Relaxed crystal structures

CoGeO3 (C2/c), relaxed in r2SCAN+U:
{"group": "C2/c", "cell": {"a": 9.636, "b": 9.05, "c": 5.184, "beta": 101.16}, "sites": [["Co", "4e", 0, 0.9077, 0.25], ["Co", "4e", 0, 0.2691, 0.25], ["Ge", "8f", 0.3017, 0.0937, 0.2127], ["O", "8f", 0.1173, 0.0908, 0.1349], ["O", "8f", 0.3825, 0.2436, 0.3823], ["O", "8f", 0.3611, 0.0674, 0.9069]]}

CoNb2O6 (C2/c), relaxed in r2SCAN+U:
{"group": "C2/c", "cell": {"a": 14.652, "b": 5.648, "c": 5.213, "beta": 100.24}, "sites": [["Co", "4e", 0, 0.1515, 0.25], ["Nb", "8f", 0.1558, 0.3247, 0.8268], ["O", "8f", 0.0978, 0.3815, 0.4702], ["O", "8f", 0.0753, 0.1289, 0.9504], ["O", "8f", 0.243, 0.3935, 0.181]]}

CoTa2O6 (C2/c), relaxed in r2SCAN+U:
{"group": "C2/c", "cell": {"a": 14.624, "b": 5.638, "c": 5.233, "beta": 99.65}, "sites": [["Co", "4e", 0, 0.1473, 0.25], ["Ta", "8f", 0.1563, 0.3306, 0.8286], ["O", "8f", 0.0985, 0.3812, 0.4718], ["O", "8f", 0.0754, 0.1301, 0.9494], ["O", "8f", 0.2424, 0.394, 0.1799]]}

CoV2O6 (C2/c), relaxed in r2SCAN+U:
{"group": "C2/c", "cell": {"a": 14.094, "b": 5.514, "c": 4.906, "beta": 101.71}, "sites": [["Co", "4e", 0, 0.1674, 0.25], ["V", "8f", 0.1581, 0.3195, 0.8408], ["O", "8f", 0.1012, 0.3879, 0.4901], ["O", "8f", 0.0785, 0.1334, 0.9454], ["O", "8f", 0.2474, 0.3794, 0.1939]]}
